Relaxed structures from a DFT study of these cases:
- Au (Fm-3m)
- pseudomorphic Au on Ta(110)

They can include metastable forms and reference structures, such as a clean host or a free molecule. Learned potentials proposed many of the starting structures, and made any amorphous part.

Whole layers (AuTa8), relaxed in r2SCAN+rVV10 with the first 2 atoms held:
9
Lattice="2.8529 0 0 1.9019 2.6897 0 0 0 38.3" pbc="T T F"
Ta 0 0 2
Ta 0.951 1.345 4.329
Ta 2.851 0 6.643
Ta 3.8 1.345 8.978
Ta 4.749 2.689 11.301
Ta 3.793 1.346 13.644
Ta 4.746 2.688 15.964
Ta 3.795 1.343 18.238
Au 2.156 2.5 20.46

Whole layers (AuTa8), relaxed in r2SCAN+rVV10 with the first 2 atoms held:
9
Lattice="2.8529 0 0 1.9019 2.6897 0 0 0 38.3" pbc="T T F"
Ta 0 0 2
Ta 0.951 1.345 4.329
Ta 2.852 0.001 6.643
Ta 3.802 1.347 8.978
Ta 2.85 0.003 11.301
Ta 3.803 1.347 13.644
Ta 2.847 0.006 15.964
Ta 3.795 1.353 18.239
Au 2.571 0.202 20.461

Whole layers (AuTa8), relaxed in PBEsol with the first 2 atoms held:
9
Lattice="2.8418 0 0 1.8946 2.6793 0 0 0 38.1522" pbc="T T F"
Ta 0 0 1.992
Ta 0.947 1.34 4.313
Ta 0 0 6.616
Ta 3.788 1.341 8.938
Ta 2.84 0.001 11.249
Ta 3.787 1.341 13.578
Ta 1.896 2.677 15.889
Ta 3.783 1.343 18.157
Au 2.168 2.485 20.375

Whole layers (AuTa8), relaxed in rev-vdW-DF2 with the first 2 atoms held:
9
Lattice="2.8583 0 0 1.9055 2.6948 0 0 0 38.3732" pbc="T T F"
Ta 0 0 2.004
Ta 0.953 1.347 4.338
Ta 0 0 6.654
Ta 0.953 1.348 8.991
Ta 0.001 0 11.316
Ta 0.954 1.348 13.661
Ta 1.911 2.692 15.984
Ta 0.954 1.348 18.264
Au 2.212 2.478 20.511

Whole layers (AuTa8), relaxed in RPBE with the first 2 atoms held:
9
Lattice="2.8918 0 0 1.9279 2.7264 0 0 0 38.8232" pbc="T T F"
Ta 0 0 2.027
Ta 0.964 1.363 4.388
Ta 2.891 0 6.733
Ta 3.855 1.364 9.099
Ta 2.891 0.001 11.455
Ta 3.852 1.366 13.829
Ta 2.891 0.001 16.183
Ta 3.854 1.366 18.481
Au 2.223 2.518 20.754

Whole layers (Au2Ta8), relaxed in r2SCAN+rVV10 with the first 2 atoms held:
10
Lattice="2.8529 0 0 1.9019 2.6897 0 0 0 38.3" pbc="T T F"
Ta 0 0 2
Ta 0.951 1.345 4.329
Ta 2.853 0 6.641
Ta 0.951 1.345 8.977
Ta 0 0 11.304
Ta 0.952 1.344 13.64
Ta 1.911 2.683 15.963
Ta 0.969 1.332 18.26
Au 2.175 2.497 20.486
Au 3.695 1.42 22.801

Whole layers (Au2Ta8), relaxed in r2SCAN+rVV10 with the first 2 atoms held:
10
Lattice="2.8529 0 0 1.9019 2.6897 0 0 0 38.3" pbc="T T F"
Ta 0 0 2
Ta 0.951 1.345 4.329
Ta 1.901 2.689 6.641
Ta 0.95 1.341 8.978
Ta 1.901 2.683 11.305
Ta 0.952 1.334 13.641
Ta 1.91 2.672 15.963
Ta 0.967 1.321 18.261
Au 2.242 2.435 20.487
Au 1.739 0.773 22.801

Whole layers (Au2Ta8), relaxed in PBEsol with the first 2 atoms held:
10
Lattice="2.8418 0 0 1.8946 2.6793 0 0 0 38.1522" pbc="T T F"
Ta 0 0 1.992
Ta 0.947 1.34 4.313
Ta 2.839 0.002 6.615
Ta 3.783 1.344 8.939
Ta 2.834 0.005 11.254
Ta 3.78 1.345 13.579
Ta 2.837 0.002 15.889
Ta 3.785 1.343 18.184
Au 2.238 2.437 20.409
Au 1.729 0.788 22.701

Whole layers (Au2Ta8), relaxed in rev-vdW-DF2 with the first 2 atoms held:
10
Lattice="2.8583 0 0 1.9055 2.6948 0 0 0 38.3732" pbc="T T F"
Ta 0 0 2.004
Ta 0.953 1.347 4.338
Ta 1.907 2.693 6.653
Ta 0.957 1.344 8.99
Ta 1.913 2.688 11.319
Ta 0.966 1.336 13.658
Ta 1.929 2.676 15.981
Ta 0.98 1.327 18.287
Au 2.296 2.417 20.533
Au 1.805 0.745 22.881

Whole layers (Au2Ta8), relaxed in RPBE with the first 2 atoms held:
10
Lattice="2.8918 0 0 1.9279 2.7264 0 0 0 38.8232" pbc="T T F"
Ta 0 0 2.027
Ta 0.964 1.363 4.388
Ta 2.889 0.002 6.732
Ta 3.851 1.368 9.098
Ta 2.886 0.007 11.457
Ta 3.85 1.371 13.824
Ta 2.891 0.005 16.179
Ta 0.967 1.366 18.502
Au 2.28 2.483 20.771
Au 1.79 0.788 23.172

Whole layers (Au3Ta8), relaxed in r2SCAN+rVV10 with the first 2 atoms held:
11
Lattice="2.8529 0 0 1.9019 2.6897 0 0 0 38.3" pbc="T T F"
Ta 0 0 2
Ta 0.951 1.345 4.329
Ta 2.849 0.003 6.643
Ta 3.795 1.352 8.978
Ta 2.839 0.01 11.305
Ta 3.788 1.357 13.642
Ta 2.842 0.009 15.964
Ta 3.802 1.348 18.253
Au 2.143 2.522 20.484
Au 1.632 0.864 22.805
Au 2.221 2.465 25.116

Whole layers (Au3Ta8), relaxed in r2SCAN+rVV10 with the first 2 atoms held:
11
Lattice="2.8529 0 0 1.9019 2.6897 0 0 0 38.3" pbc="T T F"
Ta 0 0 2
Ta 0.951 1.345 4.329
Ta 2.849 0.002 6.643
Ta 3.795 1.348 8.979
Ta 2.84 0.005 11.306
Ta 3.789 1.35 13.643
Ta 4.745 2.689 15.966
Ta 0.95 1.337 18.254
Au 2.145 2.509 20.486
Au 1.669 0.826 22.803
Au 3.051 1.866 25.106

Whole layers (Au3Ta8), relaxed in PBEsol with the first 2 atoms held:
11
Lattice="2.8418 0 0 1.8946 2.6793 0 0 0 38.1522" pbc="T T F"
Ta 0 0 1.992
Ta 0.947 1.34 4.313
Ta 1.895 2.679 6.615
Ta 0.948 1.34 8.938
Ta 1.897 2.679 11.252
Ta 0.954 1.336 13.577
Ta 1.909 2.67 15.887
Ta 0.97 1.325 18.173
Au 2.212 2.456 20.403
Au 1.725 0.791 22.705
Au 3.089 1.837 24.978

Whole layers (Au3Ta8), relaxed in rev-vdW-DF2 with the first 2 atoms held:
11
Lattice="2.8583 0 0 1.9055 2.6948 0 0 0 38.3732" pbc="T T F"
Ta 0 0 2.004
Ta 0.953 1.347 4.338
Ta 2.857 0.001 6.654
Ta 3.807 1.35 8.991
Ta 2.854 0.003 11.32
Ta 3.808 1.348 13.659
Ta 1.91 2.691 15.983
Ta 0.963 1.339 18.282
Au 2.216 2.474 20.535
Au 1.734 0.794 22.884
Au 3.119 1.836 25.222

Whole layers (Au3Ta8), relaxed in RPBE with the first 2 atoms held:
11
Lattice="2.8918 0 0 1.9279 2.7264 0 0 0 38.8232" pbc="T T F"
Ta 0 0 2.027
Ta 0.964 1.363 4.388
Ta 0.004 0.002 6.733
Ta 0.972 1.368 9.1
Ta 0.013 0.008 11.459
Ta 0.983 1.372 13.827
Ta 0.032 0.004 16.183
Ta 1.009 1.361 18.5
Au 2.271 2.516 20.776
Au 1.823 0.8 23.18
Au 3.251 1.839 25.58

Whole layers (AuTa8), relaxed in PBEsol with the first 2 atoms held:
9
Lattice="2.8418 0 0 1.8946 2.6793 0 0 0 38.1522" pbc="T T F"
Ta 0 0 1.992
Ta 0.947 1.34 4.313
Ta 0 0 6.617
Ta 0.947 1.339 8.941
Ta 1.895 2.679 11.26
Ta 0.952 1.337 13.576
Ta 1.903 2.673 15.843
Au 1.151 1.196 18.158
Ta 2.542 2.222 20.443

Whole layers (AuTa8), relaxed in rev-vdW-DF2 with the first 2 atoms held:
9
Lattice="2.8583 0 0 1.9055 2.6948 0 0 0 38.3732" pbc="T T F"
Ta 0 0 2.004
Ta 0.953 1.347 4.338
Ta 2.857 0.001 6.655
Ta 3.809 1.349 8.992
Ta 2.855 0.003 11.325
Ta 3.81 1.348 13.655
Ta 1.909 2.693 15.934
Au 1.167 1.196 18.271
Ta 2.57 2.225 20.584

Whole layers (AuTa8, net moment 0.2 μB), relaxed in RPBE with the first 2 atoms held:
9
Lattice="2.8918 0 0 1.9279 2.7264 0 0 0 38.8232" pbc="T T F"
Ta 0 0 2.027
Ta 0.964 1.363 4.388
Ta 0 0 6.734
Ta 3.855 1.364 9.101
Ta 2.889 0.002 11.465
Ta 0.964 1.363 13.824
Ta 1.935 2.721 16.122
Au 1.173 1.216 18.495
Ta 2.587 2.261 20.833

Whole layers (AuTa8, net moment 0.2 μB), relaxed in r2SCAN+rVV10 with the first 2 atoms held:
9
Lattice="2.8529 0 0 1.9019 2.6897 0 0 0 38.3" pbc="T T F"
Ta 0 0 2
Ta 0.951 1.345 4.329
Ta 1.903 2.689 6.643
Ta 0.952 1.344 8.98
Ta 1.902 2.689 11.313
Ta 0.952 1.344 13.638
Ta 1.903 2.689 15.908
Au 1.01 1.304 18.228
Ta 2.371 2.357 20.522
